Relaxed structures: amorphous C90Si10 at 3.077 g/cm³

A learned potential made each cell by melting and quenching, and DFT then relaxed it at 0 K.

A cell of the glass, at a fixed density (C90Si10), relaxed in r2SCAN+rVV10:
100
Lattice="9.0243 0 0 0 9.0243 0 0 0 9.0243" pbc="T T T"
C 7.148 1.75 0.011
C 0.762 2.853 0.074
C 8.251 0.759 0.164
C 7.392 7.247 0.419
C 1.636 8.491 0.4
C 3.213 4.381 0.573
C 4.158 5.487 0.588
C 6.006 7.822 0.591
C 6.494 4.076 0.684
C 3.643 0.63 0.778
C 5.865 1.758 0.753
C 5.301 3.181 0.803
C 8.524 5.028 0.906
C 0.966 5.169 1.163
C 0.943 2.863 1.419
C 2.125 7.59 1.425
C 8.536 0.885 1.603
C 7.606 4.172 1.574
C 1.155 6.515 1.628
C 4.426 5.805 1.841
C 7.766 7.113 1.863
C 5.605 7.877 2.069
C 3.673 0.324 2.21
C 0.558 1.732 2.238
C 4.867 3.391 2.21
C 1.193 4.111 2.242
C 0.091 7.114 2.183
C 3.252 7.904 2.152
C 6.076 1.342 2.318
Si 2.993 3.689 2.394
C 4.385 7.051 2.531
C 5.16 0.176 2.675
C 7.54 1.026 2.714
C 4.554 4.716 2.698
C 6.787 7.306 2.744
C 7.939 3.579 2.993
C 8.51 2.153 3.238
C 5.583 2.552 3.176
Si 2.302 1.142 3.283
Si 0.869 8.234 3.298
C 0.261 4.298 3.455
C 5.067 5.246 3.879
C 6.679 3.335 3.98
C 4.55 6.625 4.013
C 3.174 2.663 4.086
C 4.522 2.179 4.167
C 6.857 7.389 4.221
Si 7.866 8.929 4.232
C 5.171 8.985 4.162
C 6.024 4.58 4.49
Si 0.237 5.834 4.566
C 1.505 7.086 4.618
C 8.891 2.288 4.746
C 5.453 7.633 4.728
C 0.687 3.567 4.79
C 4.852 1.022 4.906
Si 3.037 6.227 5.05
C 7.64 6.438 5.06
C 7.481 2.788 5.297
Si 1.703 8.773 5.319
Si 2.458 3.812 5.354
C 6.767 5.239 5.506
C 0.374 1.08 5.681
C 0.088 4.486 5.837
C 7.64 4.123 6.015
C 7.977 0.471 6.062
C 5.312 7.401 6.255
C 7.183 1.768 6.413
Si 5.487 1.089 6.544
C 3.754 7.282 6.498
C 2.947 8.544 6.507
C 6.192 6.165 6.588
C 7.678 6.816 6.619
Si 1.421 1.603 7.11
C 7.561 8.303 7.099
C 2.334 3.22 7.16
C 5.986 8.482 7.195
C 0.103 4.541 7.345
C 2.933 0.582 7.529
C 7.716 3.894 7.518
C 8.71 6.014 7.604
C 4.201 1.474 7.707
C 3.421 6.496 7.684
C 7.703 2.402 7.796
C 5.711 5.526 7.785
C 3.641 2.821 7.853
C 0.9 6.812 7.888
C 1.286 3.917 8.132
C 2.173 6.153 8.125
C 4.536 5.898 8.33
C 0.081 1.775 8.364
C 6.799 4.813 8.467
C 0.614 7.959 8.53
C 8.214 8.367 8.554
C 5.527 8.605 8.635
C 7.855 5.848 8.873
C 2.627 0.289 8.972
C 4.841 0.878 9.021
C 4.049 3.41 8.962
C 1.959 4.927 8.982

A cell of the glass, at a fixed density (C90Si10), relaxed in r2SCAN+rVV10:
100
Lattice="9.0243 0 0 0 9.0243 0 0 0 9.0243" pbc="T T T"
C 1.242 3.182 0.037
C 3.707 3.046 0.269
C 4.675 5.885 0.568
C 3.039 6.003 0.585
C 5.288 0.948 0.667
Si 7.779 6.689 0.66
C 2.883 0.831 0.933
C 6.562 1.743 1.036
C 4.033 1.762 1.049
C 0.455 6.445 0.952
C 7.245 4.01 1.163
C 2.604 7.377 1.228
C 4.923 8.576 1.153
C 6.007 3.17 1.274
C 1.247 7.567 1.251
Si 0.374 0.349 1.441
C 1.056 2.815 1.461
C 6.902 5.4 1.636
Si 2.939 4.529 1.657
C 3.44 8.588 1.693
C 1.796 1.517 1.859
C 5.436 5.76 1.907
C 7.73 1.297 2.02
C 3.971 2.506 2.332
Si 8.427 3.01 2.282
C 1.459 3.928 2.478
Si 5.61 7.527 2.488
C 5.211 3.318 2.628
Si 0.444 5.586 2.572
C 7.448 7.402 2.602
C 7.64 5.902 2.897
C 2.693 2.002 3.061
C 4.997 4.864 3.103
C 3.561 8.802 3.252
C 7.654 0.71 3.403
C 3.512 5.005 3.382
C 7.865 8.34 3.566
C 1.987 3.142 3.749
C 3.22 0.916 3.917
C 5.771 2.673 3.865
C 4.543 7.943 4.008
C 8.708 3.55 4.173
C 2.846 6.085 4.318
C 3.006 4.009 4.439
C 7.219 5.555 4.351
Si 1.086 6.838 4.392
C 5.762 5.053 4.458
Si 6.183 1.084 4.567
Si 8.644 1.508 4.847
C 0.902 2.793 4.778
C 8.134 4.527 4.903
C 3.896 6.892 4.857
C 8.294 7.885 4.854
C 5.563 3.55 5.058
C 3.418 1.102 5.336
C 5.278 8.563 5.252
C 4.99 5.993 5.403
C 7.42 6.778 5.382
C 4.118 3.564 5.459
C 2.649 5.104 5.534
C 7.19 1.857 5.923
C 5.997 7.266 5.918
C 8.682 8.96 5.915
C 3.483 2.342 6.033
C 1.715 7.73 6.002
C 4.033 4.942 6.127
C 3.229 7.572 6.148
C 3.927 8.956 6.173
C 1.242 3.029 6.258
C 0.779 6.464 6.265
C 8.316 4.71 6.378
C 6.387 2.997 6.513
C 8.273 6.237 6.587
C 0.985 8.801 6.562
C 7.597 0.687 6.741
C 1.628 5.357 6.779
C 2.41 2.674 6.979
C 0.591 4.181 6.955
C 7.166 4.144 7.188
C 3.559 6.808 7.429
C 4.01 5.327 7.494
C 6.25 7.595 7.461
C 6.602 0.039 7.662
C 4.004 0.358 7.657
C 1.354 0.33 7.846
C 6.461 5.233 7.837
C 7.247 6.49 7.821
C 5.823 2.395 7.896
C 2.685 5.774 8.027
C 5.332 0.947 8.107
C 7.914 0.901 8.138
C 0.235 3.71 8.338
C 2.729 0.552 8.397
C 2.498 2.925 8.388
C 5.136 4.935 8.479
Si 4.734 7.543 8.604
C 0.239 0.593 8.659
C 7.178 2.122 8.677
C 7.818 3.548 8.662
C 5.113 3.441 8.908

A cell of the glass, at a fixed density (C90Si10), relaxed in r2SCAN+rVV10:
100
Lattice="9.0243 0 0 0 9.0243 0 0 0 9.0243" pbc="T T T"
C 2.723 3.466 0.179
C 4.054 8.245 0.193
C 2.045 1.006 0.334
C 3.441 0.543 0.479
C 1.937 2.343 0.781
C 3.716 6.989 0.824
C 0.531 2.666 0.865
C 2.945 4.775 1.022
C 7.482 3.585 1.166
Si 1.887 7.298 1.181
C 5.242 4.141 1.251
C 0.23 5.303 1.444
C 6.745 2.298 1.539
C 5.407 2.59 1.544
C 6.885 5.992 1.454
C 8.917 3.823 1.623
C 1.684 5.544 1.702
C 8.315 6.336 1.67
C 6.572 4.562 1.808
C 4.142 4.813 2.022
C 8.514 7.783 2.009
Si 0.311 1.248 2.143
C 4.439 6.427 2.126
C 5.862 6.852 2.051
C 7.415 8.668 2.105
Si 4.238 1.276 2.215
C 7.479 1.194 2.347
C 0.82 8.4 2.303
C 6.146 8.135 2.351
C 0.158 3.647 3.17
C 1.813 5.565 3.181
C 6.627 4.347 3.265
C 5.328 8.974 3.272
C 4.222 4.258 3.373
C 3.908 6.951 3.385
C 7.024 1.618 3.737
C 0.73 2.247 3.679
Si 2.583 1.346 3.817
C 1.112 4.553 3.872
Si 1.654 8.119 3.912
C 7.855 3.967 3.961
C 5.498 4.29 4.016
C 2.689 6.401 3.994
C 4.498 8.023 4.008
C 6.261 0.58 4.384
Si 2.876 3.981 4.428
C 8.246 6.533 4.643
C 7.601 2.607 4.716
C 7.07 7.201 4.868
C 7.242 8.617 4.94
C 5.518 1.694 5.023
C 8.159 5.067 5.018
C 0.285 7.503 5.046
C 9.01 2.206 5.1
C 8.6 8.789 5.239
C 4.081 1.586 5.279
C 2.773 5.617 5.319
C 0.575 4.61 5.356
C 4.428 8.07 5.428
C 5.755 4.076 5.511
C 6.141 6.404 5.568
C 0.317 0.89 5.671
C 6.369 2.72 5.718
C 3.405 2.895 5.823
C 0.696 3.231 5.946
C 4.874 6.719 5.937
C 3.869 0.272 5.95
C 6.884 5.149 5.969
C 1.456 5.548 6.084
C 1.64 1.034 6.153
C 1.984 2.465 6.338
C 0.866 6.904 6.269
C 4.482 4.12 6.404
C 3.911 5.643 6.361
C 2.64 0.112 6.579
Si 2.202 7.601 7.339
C 6.346 2.763 7.351
C 1.01 3.023 7.41
C 1.98 5.148 7.419
C 7.622 5.29 7.478
C 3.14 5.998 7.645
Si 8.737 6.884 7.684
C 6.45 1.355 7.758
C 4.93 3.627 7.776
C 7.416 8.149 7.801
C 7.617 0.526 7.871
C 5.266 0.787 8.089
C 1.814 4.016 8.058
C 6.193 7.62 8.133
C 8.862 1.011 8.293
Si 7.675 3.634 8.274
C 0.051 2.462 8.433
C 3.919 2.811 8.49
C 5.168 8.475 8.46
C 4.147 1.494 8.595
Si 6.396 5.939 8.646
C 1.044 7.809 8.715
C 0.914 0.27 8.817
C 5.043 4.771 8.848
C 3.716 5.688 8.997

A cell of the glass, at a fixed density (C90Si10), relaxed in r2SCAN+rVV10:
100
Lattice="9.0243 0 0 0 9.0243 0 0 0 9.0243" pbc="T T T"
C 7.718 0.973 0.217
C 8.715 8.896 0.175
C 8.147 2.431 0.267
C 5.771 3.036 0.367
C 4.623 4.033 0.369
C 6.339 5.759 0.437
C 8.804 5.149 0.543
C 6.699 7.245 0.525
C 7.048 3.389 0.648
C 8.184 7.545 0.636
C 3.179 3.538 0.782
C 2.169 4.51 0.821
C 1.615 6.953 0.763
C 0.428 2.788 0.91
C 0.816 4.132 0.885
C 3.959 6.335 0.935
C 1.366 1.78 1.01
C 0.198 6.528 1.011
C 0.791 0.35 1.146
C 2.718 2.208 1.095
C 7.42 4.807 1.094
C 5.054 5.328 1.133
C 2.556 5.876 1.342
C 3.249 8.879 1.305
C 1.817 8.304 1.479
C 3.542 1.257 1.738
C 7.251 7.596 1.863
Si 4.327 7.756 2.218
C 7.558 8.848 2.423
C 9.015 0.129 2.519
C 5.539 5.007 2.558
C 7.134 5.118 2.581
C 0.218 6.627 2.581
C 4.506 1.494 2.672
C 2.514 5.621 2.859
C 7.717 6.603 2.879
C 0.973 7.994 2.859
C 6.71 0.658 3.023
C 5.251 0.302 3.118
C 4.577 4.055 3.062
C 3.171 4.315 3.072
C 1.004 5.588 3.237
C 8.947 1.279 3.351
C 7.615 1.784 3.433
C 3.515 6.643 3.559
C 4.73 2.707 3.674
C 7.767 4.422 3.789
C 0.342 4.559 3.83
C 2.49 3.386 3.903
C 7.233 3.016 3.977
C 1.704 8.123 4.174
C 0.744 1.326 4.426
C 1.202 3.539 4.36
Si 5.077 5.778 4.494
C 2.864 7.422 4.542
C 3.547 2.628 4.586
C 5.931 2.737 4.636
C 1.588 0.301 4.83
Si 7.532 7.042 4.831
Si 4.793 0.075 4.94
C 7.054 5.242 4.92
C 0.783 2.477 5.257
Si 7.014 1.214 5.396
Si 3.549 4.382 5.436
C 6.44 8.553 5.479
C 3.705 1.53 5.578
C 3.701 7.754 5.728
C 2.456 0.75 5.944
C 5.835 3.489 5.91
Si 8.271 2.89 6.136
C 7.031 4.303 6.112
C 4.665 6.652 6.257
C 1.608 1.847 6.531
C 8.241 7.221 6.658
C 4.785 3.564 6.811
C 2.552 5.303 6.836
C 2.948 8.584 6.758
C 3.892 2.349 6.996
Si 6.3 7.508 6.986
C 2.493 2.822 7.113
C 1.54 6.4 7.11
C 0.094 6.217 7.162
C 1.888 4.028 7.293
C 1.787 7.864 7.281
C 0.529 1.468 7.386
C 0.438 3.911 7.441
C 7.229 4.871 7.432
C 3.919 5.821 7.407
Si 0.168 8.72 7.409
C 8.869 2.6 7.887
C 4.812 4.645 7.872
C 8.632 5.061 7.91
C 4.452 1.433 8.027
C 6.154 5.282 8.088
C 2.131 6.99 8.43
Si 4.01 8.665 8.407
C 3.608 6.777 8.537
C 5.962 8.303 8.68
C 5.521 1.755 8.791
C 6.448 0.666 8.95

A cell of the glass, at a fixed density (C90Si10), relaxed in r2SCAN+rVV10:
100
Lattice="9.0243 0 0 0 9.0243 0 0 0 9.0243" pbc="T T T"
C 3.834 5.139 0.143
C 3.334 6.623 0.094
C 0.735 7.287 0.141
C 3.157 0.047 0.326
C 4.273 7.854 0.425
C 5.897 1.427 0.46
C 7.381 1.481 0.489
C 1.322 2.454 0.47
C 5.317 5.353 0.453
C 5.948 4.015 0.577
C 8.692 8.347 0.559
C 5.136 2.751 0.696
C 8.965 2.953 0.738
C 0.14 4.393 0.896
C 1.618 1.522 1.425
C 3.06 4.915 1.383
C 2.598 6.323 1.463
C 1.172 6.746 1.539
C 2.827 0.619 1.712
C 8.228 2.078 1.722
C 0.203 8.816 1.77
Si 5.106 6.829 1.865
C 4.27 2.784 1.97
C 3.117 3.77 2.115
C 0.346 1.172 2.223
Si 8.985 5.479 2.322
C 1.137 7.965 2.321
C 3.846 1.446 2.552
C 3.341 7.069 2.586
C 6.578 7.559 2.691
C 2.495 8.408 2.741
C 2.285 3.377 3.197
C 7.809 6.759 3.163
C 5.106 0.71 3.341
Si 7.387 2.989 3.307
C 6.304 8.784 3.294
Si 5.142 3.582 3.454
C 4.942 5.418 3.559
C 1.06 4.023 3.656
C 0.51 1.048 3.766
C 2.912 2.142 3.81
C 3.571 6.195 3.829
Si 8.857 8.24 3.908
C 2.539 8.931 4.131
C 1.903 1.18 4.472
C 8.629 1.96 4.466
C 5.006 1.233 4.604
Si 2.003 5.399 4.608
C 7.176 8.955 4.587
C 4.146 2.441 4.731
C 0.265 3.326 4.8
C 5.849 5.746 4.762
Si 7.631 5.851 4.795
C 3.99 7.165 4.859
C 8.044 4.102 5.001
C 3.328 8.399 5.026
C 7.651 1.2 5.213
C 5.414 7.081 5.292
Si 0.779 7.217 5.742
C 6.276 8.285 5.653
C 5.442 4.798 5.814
C 5.304 0.455 5.868
C 3.85 0.019 6.227
C 1.788 1.417 6.157
C 3.901 2.681 6.213
C 7.387 3.547 6.178
C 2.112 4.833 6.349
C 4.353 6.709 6.264
C 6.04 3.671 6.357
C 8.098 6.691 6.425
C 4.365 5.238 6.475
Si 0.996 3.103 6.603
C 7.422 1.332 6.707
C 3.213 1.322 6.76
C 3.383 4.173 6.805
C 7.17 7.839 6.893
C 5.853 1.319 7.001
C 5.172 2.681 7.045
Si 0.884 0.061 7.055
C 8.146 2.642 7.126
C 1.805 6.212 7.1
C 3.965 7.819 7.164
C 7.978 0.104 7.396
C 8.42 5.764 7.552
C 2.734 7.2 7.865
C 6.223 7.344 7.985
C 0.752 5.976 8.169
C 5.053 8.185 8.238
C 5.257 0.685 8.285
C 3.769 1.23 8.295
C 3.306 3.87 8.282
C 7.38 5.257 8.297
C 4.276 2.713 8.475
C 1.819 3.47 8.499
C 6.232 6.084 8.479
C 1.876 8.27 8.507
C 7.884 2.79 8.637
C 7.998 0.25 8.862
C 7.099 3.991 8.908
C 1.017 4.699 8.927

A cell of the glass, at a fixed density (C90Si10), relaxed in r2SCAN+rVV10:
100
Lattice="9.0243 0 0 0 9.0243 0 0 0 9.0243" pbc="T T T"
C 0.798 1.091 0.026
Si 3.79 4.101 0.073
C 6.738 5.578 0.221
C 2.041 3.317 0.569
C 2.617 6.279 0.613
C 5.791 6.52 0.615
C 3.045 2.156 0.879
C 7.653 4.746 1.025
C 0.118 7.396 1.088
C 4.378 2.793 1.231
C 3.661 5.465 1.196
C 5.706 1.993 1.291
C 2.655 7.609 1.274
C 1.135 0.598 1.468
C 4.657 8.955 1.506
Si 0.298 5.595 1.749
C 4.787 6.351 1.71
C 1.639 4.066 1.806
C 1.353 8.139 1.806
C 2.369 1.317 1.911
Si 6.884 3.382 2.01
C 4.019 7.711 2.051
C 5.451 0.767 2.208
C 2.976 4.613 2.312
C 4.137 3.459 2.543
Si 7.748 7.454 2.479
C 8.441 2.742 2.58
Si 8.866 1.074 2.83
C 0.634 3.516 2.799
C 5.427 4.15 2.955
C 5.308 5.684 3.021
C 2.833 1.409 3.194
C 6.688 6.169 3.319
C 0.265 6.706 3.391
C 1.282 7.846 3.388
C 3.69 2.477 3.543
C 7.457 9.005 3.542
C 5.956 0.474 3.618
C 2.884 5.272 3.583
C 3.966 7.608 3.598
C 4.068 6.066 3.964
C 0.927 0.233 4.089
C 0.959 3.764 4.114
C 2.689 7.991 4.234
C 2.376 0.543 4.31
C 5.094 8.383 4.337
C 7.365 5.675 4.396
C 2.066 4.615 4.463
Si 5.742 3.492 4.635
C 8.753 6.119 4.567
C 6.075 1.587 4.724
C 4.052 2.776 4.835
C 7.952 8.624 4.91
C 0.204 0.048 5.337
C 0.534 3.053 5.261
C 6.521 5.045 5.467
C 3.997 6.033 5.545
C 5.799 7.648 5.468
C 2.659 1.059 5.649
C 2.921 7.242 5.714
C 2.348 4.334 5.822
C 0.361 6.097 5.778
C 7.166 7.956 5.814
C 4.864 8.797 5.81
C 5.721 1.047 5.942
C 3.507 2.067 5.935
C 5.435 6.266 5.925
C 1.464 3.322 6.283
C 3.504 4.827 6.347
C 1.516 6.954 6.301
Si 8.685 1.881 6.505
C 0.952 8.396 6.49
C 7.34 4.702 6.723
C 3.613 8.347 6.666
C 2.248 0.202 6.77
C 8.732 5.33 6.769
C 7.586 7.894 7.127
C 7.425 3.209 7.237
C 3.912 2.489 7.296
C 5.65 6.24 7.347
Si 5.892 2.17 7.391
C 1.243 2.383 7.421
C 4.082 3.98 7.375
C 8.905 8.35 7.616
C 6.619 5.447 7.808
C 2.011 1.104 7.937
C 0.381 5.047 7.92
Si 1.616 6.359 8.118
C 8.507 0.658 8.238
C 4.133 8.126 8.188
C 6.671 8.153 8.186
C 5.396 7.292 8.345
C 3.335 1.487 8.575
C 7.055 0.328 8.745
C 0.324 7.467 8.716
Si 8.486 3.719 8.753
C 0.901 2.647 8.88
C 2.899 7.623 8.851
C 4.463 0.404 8.996
C 5.859 1.214 8.982
